Relaxed surfaces of WNb4Ru2Mg4Na (P4/mmm)

Miller indices refer to the conventional cell with roughly a = 3.2 Å, c = 22.4 Å. A slab's termination, or an adsorbate's site, needn't be the most stable one. Unless it was free, the lattice is the bulk crystal's, which may come from another functional.

A (001) slab (4 Mg, 1 Na, 4 Nb, 2 Ru and 1 W atoms), relaxed in r2SCAN with the first 7 atoms held:
12
Lattice="3.2042 0 0 0 3.2042 0 0 0 34.6113" pbc="T T F"
Mg 0 0 12.192
Ru 1.602 1.602 13.829
Nb 0 0 15.234
Nb 1.602 1.602 17.028
W 0 0 18.627
Nb 1.602 1.602 20.226
Nb 0 0 22.02
Na 0 0 7.406
Mg 1.602 1.602 10.022
Ru 1.602 1.602 23.416
Mg 0 0 25.066
Mg 1.602 1.602 27.17

A (212) slab (32 Mg, 8 Na, 32 Nb, 16 Ru and 8 W atoms), relaxed in r2SCAN with the first 38 atoms held:
96
Lattice="7.1648 0 0 1.433 22.6161 0 0 0 25.9819" pbc="T T F"
W 5.732 0.545 10.859
Na 2.866 11.853 10.859
Ru 0.716 5.395 10.962
Mg 5.015 14.565 11.235
Nb 7.165 19.795 11.289
Nb 0.716 2.222 11.367
Mg 2.866 7.109 11.465
Mg 7.165 16.778 11.674
Nb 2.149 21.666 11.772
Nb 2.866 4.092 11.85
Mg 5.015 9.322 11.904
Ru 2.149 18.493 12.177
W 2.866 0.726 12.28
Na 7.165 12.034 12.28
Ru 5.015 5.576 12.383
Mg 2.149 14.746 12.656
Nb 4.299 19.977 12.71
Nb 5.015 2.403 12.788
Mg 7.165 7.291 12.886
Mg 4.299 16.96 13.096
Nb 6.448 21.847 13.194
Nb 7.165 4.274 13.272
Mg 2.149 9.504 13.326
Ru 6.448 18.674 13.599
W 7.165 0.908 13.702
Na 4.299 12.216 13.702
Ru 2.149 5.758 13.804
Mg 6.448 14.928 14.077
Nb 1.433 20.158 14.132
Nb 2.149 2.585 14.21
Mg 4.299 7.472 14.308
Mg 1.433 17.141 14.517
Nb 3.582 22.029 14.615
Nb 4.299 4.455 14.693
Mg 6.448 9.686 14.747
Ru 3.582 18.856 15.02
W 4.299 1.09 15.123
Na 1.433 12.398 15.123
Mg 1.412 19.169 6.967
Mg 4.592 6.559 7.343
Mg 1.812 16.285 7.621
Nb 3.565 21.245 7.624
Na 2.058 11.872 7.661
Nb 4.359 3.489 7.794
Ru 3.681 18.196 8.061
W 4.243 0.132 8.164
Ru 6.379 4.844 8.308
Nb 6.378 1.778 8.509
Mg 1.375 6.648 8.504
Nb 5.734 19.491 8.463
Mg 5.683 16.469 8.742
Nb 7.896 21.339 8.876
Nb 1.366 3.666 9.033
Mg 3.542 8.962 9.086
Na 5.838 11.614 9.085
W 1.399 0.359 9.426
Ru 7.815 18.168 9.376
Ru 3.565 5.152 9.52
Mg 7.859 14.391 9.8
Nb 2.853 19.684 9.835
Nb 3.571 2.034 9.929
Mg 5.759 6.932 10.066
Mg 2.917 16.646 10.289
Nb 5.025 21.48 10.353
Nb 5.724 3.868 10.488
Mg 0.733 9.129 10.455
Ru 5.03 18.366 10.759
Ru 6.433 5.885 15.223
Mg 3.566 15.121 15.527
Nb 5.74 20.383 15.494
Nb 6.438 2.771 15.629
Mg 1.381 7.605 15.693
Mg 5.704 17.319 15.916
Nb 1.445 4.566 16.147
Nb 7.893 22.216 16.053
Mg 3.605 9.859 16.182
Ru 7.899 19.098 16.462
W 1.467 1.275 16.556
Ru 3.648 6.082 16.606
Na 5.626 12.637 16.896
Mg 7.921 15.288 16.896
Nb 2.932 20.584 16.949
Nb 3.568 2.911 17.105
Mg 5.78 7.781 17.24
Nb 5.73 4.759 17.519
Mg 2.924 17.603 17.478
Nb 5.086 22.473 17.473
Ru 5.084 19.407 17.673
W 5.788 1.502 17.818
Ru 0.618 6.055 17.92
Nb 7.105 20.761 18.188
Na 2.241 12.379 18.321
Nb 0.734 3.005 18.358
Mg 2.487 7.965 18.361
Mg 6.872 17.692 18.639
Mg 2.887 5.081 19.015

A (110) slab (20 Mg, 5 Na, 20 Nb, 10 Ru and 5 W atoms), relaxed in r2SCAN:
60
Lattice="4.5314 0 0 0 22.4338 0 0 0 23.8829" pbc="T T F"
Na 0 11.217 6.746
Mg 0 6.266 7.303
Mg 2.266 8.349 7.333
Mg 2.266 14.085 7.333
Mg 0 16.168 7.303
W 0 0 7.434
Nb 2.266 1.537 7.381
Nb 0 3.304 7.445
Nb 0 19.13 7.445
Nb 2.266 20.897 7.381
Ru 2.266 4.604 7.578
Ru 2.266 17.83 7.578
Na 2.266 11.217 9.384
W 2.266 0 9.634
Mg 0 8.54 9.581
Mg 0 13.894 9.581
Nb 0 1.586 9.655
Nb 2.266 3.33 9.682
Ru 0 4.72 9.683
Mg 2.266 6.384 9.707
Mg 2.266 16.05 9.707
Ru 0 17.714 9.683
Nb 2.266 19.104 9.682
Nb 0 20.848 9.655
W 0 0 11.941
Nb 2.266 1.56 11.941
Nb 0 3.346 11.941
Ru 2.266 4.742 11.941
Mg 0 6.415 11.941
Mg 2.266 8.62 11.941
Na 0 11.217 11.941
Mg 2.266 13.814 11.941
Mg 0 16.018 11.941
Ru 2.266 17.692 11.941
Nb 0 19.088 11.941
Nb 2.266 20.874 11.941
W 2.266 0 14.249
Nb 0 1.586 14.228
Nb 2.266 3.33 14.201
Ru 0 4.72 14.2
Mg 2.266 6.384 14.176
Mg 2.266 16.05 14.176
Ru 0 17.714 14.2
Nb 2.266 19.104 14.201
Nb 0 20.848 14.228
Mg 0 8.54 14.302
Mg 0 13.894 14.302
Na 2.266 11.217 14.499
Ru 2.266 4.604 16.304
Ru 2.266 17.83 16.304
W 0 0 16.449
Nb 0 3.304 16.438
Nb 0 19.13 16.438
Nb 2.266 1.537 16.502
Nb 2.266 20.897 16.502
Mg 0 6.266 16.58
Mg 2.266 8.349 16.55
Mg 2.266 14.085 16.55
Mg 0 16.168 16.58
Na 0 11.217 17.137

A (001) slab (8 Mg, 2 Na, 8 Nb, 4 Ru and 2 W atoms), relaxed in r2SCAN:
24
Lattice="4.5314 0 0 0 4.5314 0 0 0 37.2538" pbc="T T F"
Na 0 0 7.457
Mg 2.266 0 10.045
Mg 0 2.266 10.045
Mg 0 0 12.189
Mg 2.266 2.266 12.192
Ru 2.266 0 13.836
Ru 0 2.266 13.836
Nb 0 0 15.235
Nb 2.266 2.266 15.235
Nb 2.266 0 17.03
Nb 0 2.266 17.03
W 0 0 18.627
W 2.266 2.266 18.627
Nb 2.266 0 20.224
Nb 0 2.266 20.224
Nb 0 0 22.019
Nb 2.266 2.266 22.019
Ru 2.266 0 23.418
Ru 0 2.266 23.418
Mg 0 0 25.062
Mg 2.266 2.266 25.065
Mg 2.266 0 27.209
Mg 0 2.266 27.209
Na 2.266 2.266 29.796

A (112) slab (20 Mg, 5 Na, 20 Nb, 10 Ru and 5 W atoms), relaxed in r2SCAN:
60
Lattice="4.5314 0 0 0 22.8869 0 0 0 27.0988" pbc="T T F"
Mg 0 13.786 7.23
Mg 2.266 15.649 7.623
Ru 0 17.137 8.284
Na 0 10.485 8.447
Nb 2.266 18.446 8.441
Nb 0 20.161 8.767
W 2.266 21.647 9.155
Mg 2.266 12.934 9.323
Nb 0 0.273 9.437
Nb 2.266 1.971 9.887
Mg 0 14.939 10.003
Ru 0 3.21 10.292
Ru 2.266 16.542 10.31
Mg 2.266 4.894 10.391
Nb 0 17.903 10.623
Mg 0 6.942 10.781
Na 2.266 9.597 11.008
Nb 2.266 19.605 10.978
W 0 21.158 11.301
Mg 0 12.231 11.616
Nb 2.266 22.699 11.669
Nb 0 1.51 12.074
Mg 2.266 14.384 12.144
Ru 2.266 2.869 12.378
Ru 0 16.023 12.519
Mg 0 4.494 12.753
Nb 2.266 17.378 12.821
Mg 2.266 6.593 13.111
Nb 0 19.122 13.212
Na 0 9.2 13.549
W 2.266 20.644 13.549
Nb 0 22.166 13.887
Mg 2.266 11.808 13.988
Nb 2.266 1.023 14.278
Mg 0 13.907 14.346
Ru 0 2.378 14.579
Ru 2.266 15.532 14.721
Mg 2.266 4.017 14.955
Nb 0 16.891 15.025
Nb 2.266 18.589 15.43
Mg 0 6.17 15.483
W 0 20.13 15.798
Na 2.266 8.803 16.091
Nb 2.266 21.683 16.121
Mg 0 11.459 16.317
Nb 0 0.498 16.476
Mg 2.266 13.507 16.708
Ru 2.266 1.859 16.789
Ru 0 15.19 16.807
Mg 0 3.462 17.096
Nb 2.266 16.43 17.212
Nb 0 18.128 17.662
Mg 2.266 5.467 17.776
W 2.266 19.64 17.944
Nb 0 21.127 18.331
Na 0 7.916 18.652
Nb 2.266 22.842 18.658
Ru 0 1.264 18.814
Mg 2.266 2.752 19.476
Mg 0 4.615 19.869

A (211) slab (32 Mg, 8 Na, 32 Nb, 16 Ru and 8 W atoms), relaxed in r2SCAN with the first 38 atoms held:
96
Lattice="7.1648 0 0 -2.8659 22.4795 0 0 0 26.0675" pbc="T T F"
Ru 0.716 5.108 10.896
Mg 2.866 16.332 10.897
Nb 0.716 1.915 11.1
Na 2.866 11.559 11.201
Nb -2.149 21.204 11.303
Mg 2.866 6.787 11.506
Ru -2.149 18.011 11.507
Nb 2.866 3.752 11.7
Mg 5.015 14.242 11.748
W 2.866 0.365 11.916
Mg 5.015 8.968 12.085
Nb 0 19.459 12.133
Ru 5.015 5.199 12.326
Mg 0 16.423 12.327
Nb 5.015 2.007 12.53
Na 0 11.651 12.631
Nb 2.149 21.295 12.733
Mg 0 6.878 12.936
Ru 2.149 18.103 12.937
Nb 0 3.843 13.13
Mg 2.149 14.334 13.178
W 0 0.457 13.347
Mg 2.149 9.059 13.515
Nb 4.299 19.55 13.563
Ru 2.149 5.29 13.756
Mg 4.299 16.515 13.757
Nb 2.149 2.098 13.96
Na 4.299 11.742 14.062
Nb -0.716 21.386 14.163
Mg 4.299 6.97 14.366
Ru -0.716 18.194 14.367
Nb 4.299 3.934 14.56
Mg -0.716 14.425 14.608
W 4.299 0.548 14.777
Mg -0.716 9.151 14.945
Nb 1.433 19.641 14.993
Ru 6.448 5.382 15.186
Mg 1.433 16.606 15.187
Mg 4.603 6.528 7.356
Nb 4.367 3.457 7.616
Mg -0.683 13.93 7.583
Na 1.889 11.368 7.824
W 4.34 0.107 7.854
Nb 1.548 19.258 8.036
Mg 1.466 16.197 8.066
Nb 6.422 1.682 8.21
Ru 6.376 4.755 8.215
Nb 3.57 21.069 8.413
Mg 1.366 6.531 8.509
Mg 3.66 14.163 8.815
Ru 3.481 17.953 8.802
Nb 1.352 3.524 8.871
W 1.396 0.182 9.033
Mg 3.506 8.697 9.272
Nb -1.522 19.325 9.3
Ru 3.56 4.97 9.441
Na 5.722 11.26 9.36
Mg -1.423 16.319 9.398
Nb 3.578 1.821 9.647
Nb 0.717 21.118 9.855
Ru 0.687 18.007 10.048
Mg 5.759 6.704 10.112
Nb 5.721 3.612 10.323
Mg 0.759 14.082 10.284
W 5.742 0.275 10.481
Mg 0.723 8.884 10.615
Nb 2.862 19.413 10.744
Nb 6.449 2.198 15.393
Nb 3.563 21.472 15.588
Mg 1.413 7.041 15.787
Na 1.406 11.885 15.803
Ru 3.583 18.311 15.802
Nb 1.46 3.977 16.011
Mg 3.544 14.634 16.075
W 1.456 0.613 16.215
Mg 3.629 9.204 16.416
Nb -1.439 19.797 16.391
Ru 3.664 5.412 16.563
Mg -1.423 16.757 16.685
Nb 3.641 2.169 16.886
Ru 0.766 18.532 17.144
Nb 0.73 21.605 17.102
Mg 5.745 7.076 17.29
Nb 5.75 4.094 17.384
Na 5.212 12.184 17.468
Mg 0.71 14.744 17.485
W 5.814 0.689 17.616
Nb 2.845 19.879 17.803
Ru 0.65 5.351 17.874
Nb 0.714 2.247 18.121
Mg 2.82 16.925 18.104
Na 0.562 9.49 18.286
Nb -2.181 21.696 18.324
Ru -2.262 18.778 18.428
Mg 2.71 7.045 18.492
Mg 2.885 4.165 18.903

A (213) slab (32 Mg, 8 Na, 32 Nb, 16 Ru and 8 W atoms), relaxed in r2SCAN with the first 36 atoms held:
96
Lattice="7.1648 0 0 -1.433 22.842 0 0 0 25.9843" pbc="T T F"
Ru 6.448 6.465 10.935
Mg 5.732 17.871 10.938
W 4.299 1.618 11.135
Mg 1.433 8.208 11.331
Ru 0.716 19.613 11.334
Nb 6.448 3.323 11.538
Mg 3.582 10.444 11.632
Na 5.732 13.174 11.838
Nb 2.866 21.127 11.773
Nb 1.433 5.22 11.903
Mg 0.716 15.904 12.045
Nb 6.448 0.183 12.139
Ru 3.582 6.735 12.343
Mg 2.866 18.14 12.346
W 1.433 1.888 12.542
Mg 5.732 8.477 12.738
Ru 5.015 19.883 12.741
Nb 3.582 3.593 12.945
Mg 0.716 10.714 13.039
Na 2.866 13.444 13.246
Nb 0 21.397 13.181
Nb 5.732 5.49 13.311
Nb 3.582 0.452 13.547
Mg 5.015 16.174 13.452
Ru 0.716 7.004 13.75
Mg 0 18.41 13.753
W 5.732 2.157 13.949
Mg 2.866 8.747 14.146
Ru 2.149 20.153 14.149
Nb 0.716 3.863 14.352
Mg 5.015 10.983 14.447
Nb 4.299 21.667 14.588
Nb 2.866 5.76 14.718
Na 0 13.713 14.653
Mg 2.149 16.443 14.86
Nb 0.716 0.722 14.954
Na 0.569 12.127 7.118
Mg 3.17 7.373 7.233
Nb 4.401 20.382 7.751
Nb 2.932 4.353 7.904
Mg 2.211 15.026 7.949
Nb -0.729 22.303 7.978
Mg 4.343 17.357 8.195
Ru 4.951 5.734 8.318
Mg -0.061 7.554 8.382
W 2.789 1.028 8.478
Nb 4.952 2.692 8.687
Na 4.387 12.456 8.651
Ru -0.805 19.259 8.65
Mg 2.122 9.776 8.86
Nb 1.384 20.673 8.958
Nb -0.064 4.619 9.126
Mg -0.653 15.361 9.103
Nb 3.6 22.503 9.287
Mg 1.444 17.658 9.441
Ru 2.134 6.132 9.516
W -0.024 1.347 9.691
Mg 4.333 7.925 9.948
Ru 3.568 19.452 9.873
Nb 2.138 3.047 10.124
Mg 6.463 10.125 10.172
Na 1.43 12.818 10.3
Nb 5.735 20.941 10.395
Nb 4.295 4.905 10.559
Mg 3.621 15.574 10.628
Nb 0.723 22.746 10.735
Mg 4.305 18.711 15.139
Ru 4.997 7.217 15.161
W 2.874 2.404 15.37
Mg -0.054 8.962 15.529
Ru -0.689 20.448 15.563
Nb 5.01 4.126 15.751
Mg 2.155 11.261 15.869
Nb 1.452 21.999 15.94
Nb 0.001 5.95 16.168
Mg -0.749 16.795 16.306
Nb 5.014 1.004 16.438
Na 4.295 13.953 16.449
Ru 2.218 7.499 16.531
Mg 1.457 19.011 16.613
W 0.016 2.668 16.772
Ru 3.667 20.803 16.862
Mg 4.345 9.233 17.05
Nb 2.12 4.318 17.201
Nb 5.768 22.254 17.343
Nb 4.275 6.23 17.517
Nb 2.242 1.31 17.746
Mg 3.624 17.177 17.654
Ru 6.343 7.544 17.839
Na 1.14 14.537 17.893
W 4.327 3.086 18.032
Mg 5.744 19.37 18.018
Ru 0.68 21.283 18.109
Mg 1.075 9.438 18.174
Nb 6.443 4.541 18.455
Mg 1.439 6.606 18.985

A (111) slab (20 Mg, 5 Na, 20 Nb, 10 Ru and 5 W atoms), relaxed in r2SCAN with the first 22 atoms held:
60
Lattice="4.5314 0 0 2.2657 22.5479 0 0 0 25.8257" pbc="T T F"
Nb 2.266 2.693 10.867
Ru 4.531 4.09 11.008
Mg 2.266 5.719 11.172
Mg 4.531 7.848 11.387
Na 2.266 10.477 11.653
Mg 4.531 13.106 11.918
Mg 2.266 15.235 12.133
Ru 4.531 16.864 12.298
Nb 2.266 18.261 12.439
Nb 4.531 20.047 12.619
W 2.266 21.637 12.78
Nb 2.266 0.68 12.941
Nb 4.531 2.465 13.121
Ru 2.266 3.863 13.262
Mg 4.531 5.492 13.427
Mg 2.266 7.62 13.642
Na 4.531 10.249 13.907
Mg 2.266 12.879 14.173
Mg 4.531 15.007 14.388
Ru 2.266 16.636 14.552
Nb 4.531 18.033 14.693
Nb 2.266 19.819 14.874
Mg 4.531 14.061 7.306
Mg 2.266 15.969 7.48
Ru 4.531 17.536 7.966
Nb 2.266 18.853 7.98
Nb 4.531 20.608 8.108
W 2.266 22.13 8.32
Nb 2.266 1.116 8.414
Nb 4.531 2.874 8.651
Mg 4.531 5.852 8.802
Na 4.531 10.747 8.841
Ru 2.266 4.157 8.896
Mg 2.266 7.938 9.118
Mg 2.266 13.446 9.492
Mg 4.531 15.535 9.913
Ru 2.266 17.165 10.044
Nb 4.531 18.556 10.203
Nb 2.266 20.303 10.363
W 4.531 21.893 10.505
Nb 4.531 0.933 10.681
W 4.531 21.393 15.055
Nb 4.531 0.43 15.198
Nb 2.266 2.18 15.358
Ru 4.531 3.559 15.507
Mg 2.266 5.21 15.659
Mg 4.531 7.316 16.01
Na 2.266 10.003 16.5
Mg 4.531 12.737 16.507
Ru 4.531 16.58 16.669
Mg 2.266 14.875 16.752
Nb 2.266 17.863 16.901
Nb 4.531 19.623 17.144
W 2.266 21.159 17.243
Nb 2.266 0.134 17.452
Nb 4.531 1.894 17.579
Ru 2.266 3.212 17.591
Mg 4.531 4.795 18.07
Mg 2.266 6.776 18.243
Na 4.531 9.135 19.111

A (103) slab (16 Mg, 4 Na, 16 Nb, 8 Ru and 4 W atoms), relaxed in r2SCAN with the first 19 atoms held:
48
Lattice="3.2042 0 0 0 24.4065 0 0 0 26.175" pbc="T T F"
Mg 0 12.182 11.183
Ru 1.602 24.4 11.189
Nb 1.602 17.258 11.615
Mg 1.602 9.584 11.813
Nb 0 22.478 12.109
Na 0 6.524 12.245
Nb 0 14.978 12.381
Mg 1.602 3.464 12.677
Nb 1.602 20.197 12.875
Mg 0 0.867 13.307
Ru 1.602 13.056 13.3
W 0 18.097 13.717
Mg 0 10.92 14.128
Ru 1.602 23.138 14.134
Nb 1.602 15.996 14.56
Mg 1.602 8.322 14.758
Nb 0 21.216 15.054
Na 0 5.262 15.19
Nb 0 13.716 15.326
Mg 0 1.624 6.541
Ru 1.602 15.873 7.694
W 0 20.602 8.062
Mg 0 13.585 8.19
Ru 1.602 1.307 8.532
Nb 1.602 18.574 8.542
Mg 1.602 4.051 8.609
Mg 1.602 10.898 8.826
Na 0 7.68 8.937
Nb 0 23.879 9.123
Nb 0 16.305 9.502
Nb 1.602 21.467 9.908
Ru 1.602 14.327 10.362
Mg 0 2.18 10.507
W 0 19.364 10.766
Mg 1.602 2.107 15.633
Nb 1.602 18.91 15.824
Ru 1.602 11.864 16.379
Mg 0 23.937 16.436
W 0 16.817 16.694
Ru 1.602 21.706 17.025
Mg 0 9.635 17.108
Nb 1.602 14.77 17.586
Mg 1.602 6.968 17.667
Nb 0 19.831 17.985
Na 0 3.799 18.151
Nb 0 12.575 18.161
Nb 1.602 17.617 18.656
Mg 1.602 22.016 19.62

A (113) slab (20 Mg, 5 Na, 20 Nb, 10 Ru and 5 W atoms), relaxed in r2SCAN with the first 29 atoms held:
60
Lattice="4.5314 0 0 2.2657 23.4409 0 0 0 28.4661" pbc="T T F"
Mg 4.531 11.293 11.747
Mg 4.531 3.53 11.762
W 4.531 20.156 12.065
Mg 2.266 5.578 12.383
Mg 2.266 13.341 12.367
Nb 2.266 21.686 12.528
Ru 4.531 14.907 12.842
Nb 4.531 23.404 13.049
Na 4.531 8.107 13.149
Nb 2.266 16.252 13.249
Ru 4.531 1.307 13.456
Nb 4.531 17.969 13.769
Mg 2.266 2.873 13.931
Mg 2.266 10.636 13.915
W 2.266 19.499 14.233
Mg 4.531 12.684 14.536
Mg 4.531 4.921 14.551
Nb 4.531 21.029 14.697
Ru 2.266 14.25 15.01
Nb 2.266 22.747 15.217
Na 2.266 7.45 15.317
Nb 4.531 15.595 15.417
Ru 2.266 0.65 15.624
Nb 2.266 17.312 15.938
Mg 4.531 2.216 16.099
Mg 4.531 9.979 16.083
W 4.531 18.842 16.401
Mg 2.266 4.264 16.719
Mg 2.266 12.027 16.704
Mg 4.531 13.311 7.339
Mg 2.266 15.037 7.911
Na 4.531 10.073 8.193
Ru 4.531 16.418 8.711
Nb 2.266 17.71 8.984
Mg 2.266 12.204 9.411
Nb 4.531 19.389 9.455
W 2.266 20.838 9.959
Mg 4.531 14.077 10.245
Nb 4.531 22.323 10.353
Na 2.266 8.853 10.731
Ru 2.266 15.636 10.683
Nb 4.531 0.583 10.929
Nb 4.531 16.968 11.111
Ru 2.266 1.789 11.407
Nb 2.266 18.644 11.607
Nb 2.266 20.355 16.863
Ru 4.531 13.772 17.062
Nb 4.531 22.03 17.354
Nb 2.266 14.975 17.534
Ru 2.266 23.366 17.782
Na 4.531 6.659 17.859
Nb 4.531 16.681 18.113
Mg 2.266 1.478 18.215
W 2.266 18.165 18.509
Mg 4.531 3.335 19.017
Nb 4.531 19.615 19.013
Nb 2.266 21.318 19.485
Ru 4.531 22.598 19.745
Mg 4.531 0.598 20.553
Mg 2.266 2.44 21.049

A (113) slab (20 Mg, 5 Na, 20 Nb, 10 Ru and 5 W atoms), relaxed in r2SCAN with the first 27 atoms held:
60
Lattice="4.5314 0 0 2.2657 23.4409 0 0 0 27.8457" pbc="T T F"
Mg 4.531 13.998 11.747
Mg 4.531 6.235 11.762
Nb 4.531 22.343 11.908
Ru 2.266 15.564 12.221
Nb 4.531 0.62 12.428
Na 2.266 8.764 12.528
Nb 4.531 16.908 12.629
Ru 2.266 1.964 12.835
Nb 2.266 18.626 13.149
Mg 4.531 3.53 13.31
Mg 4.531 11.293 13.295
W 4.531 20.156 13.613
Mg 2.266 5.578 13.931
Mg 2.266 13.341 13.915
Nb 2.266 21.686 14.076
Ru 4.531 14.907 14.39
Nb 4.531 23.404 14.597
Na 4.531 8.107 14.697
Nb 2.266 16.252 14.797
Ru 4.531 1.307 15.004
Nb 4.531 17.969 15.317
Mg 2.266 2.873 15.479
Mg 2.266 10.636 15.463
W 2.266 19.499 15.781
Mg 4.531 4.921 16.099
Mg 4.531 12.684 16.083
Nb 4.531 21.029 16.245
Mg 4.531 15.609 7.379
Ru 2.266 17.144 8.1
Nb 4.531 18.385 8.381
Nb 2.266 20.07 8.827
Mg 4.531 12.802 8.99
W 4.531 21.512 9.331
Mg 2.266 14.748 9.514
Nb 2.266 22.997 9.721
Na 4.531 9.513 9.997
Ru 4.531 16.292 10.069
Nb 2.266 1.233 10.298
Nb 2.266 17.631 10.49
Ru 4.531 2.432 10.774
Mg 2.266 4.14 11.04
Mg 2.266 11.974 11.049
Nb 4.531 19.316 10.988
W 2.266 20.841 11.429
Ru 2.266 14.457 16.448
Nb 2.266 22.7 16.74
Nb 4.531 15.647 16.925
Na 2.266 7.33 17.051
Ru 2.266 0.594 17.167
Mg 4.531 9.819 17.491
Nb 2.266 17.352 17.498
Mg 4.531 2.15 17.599
W 4.531 18.839 17.888
Mg 2.266 4.045 18.421
Nb 2.266 20.284 18.39
Nb 4.531 21.978 18.868
Ru 2.266 23.267 19.137
Na 4.531 6.425 19.506
Mg 2.266 1.234 19.936
Mg 4.531 3.047 20.465
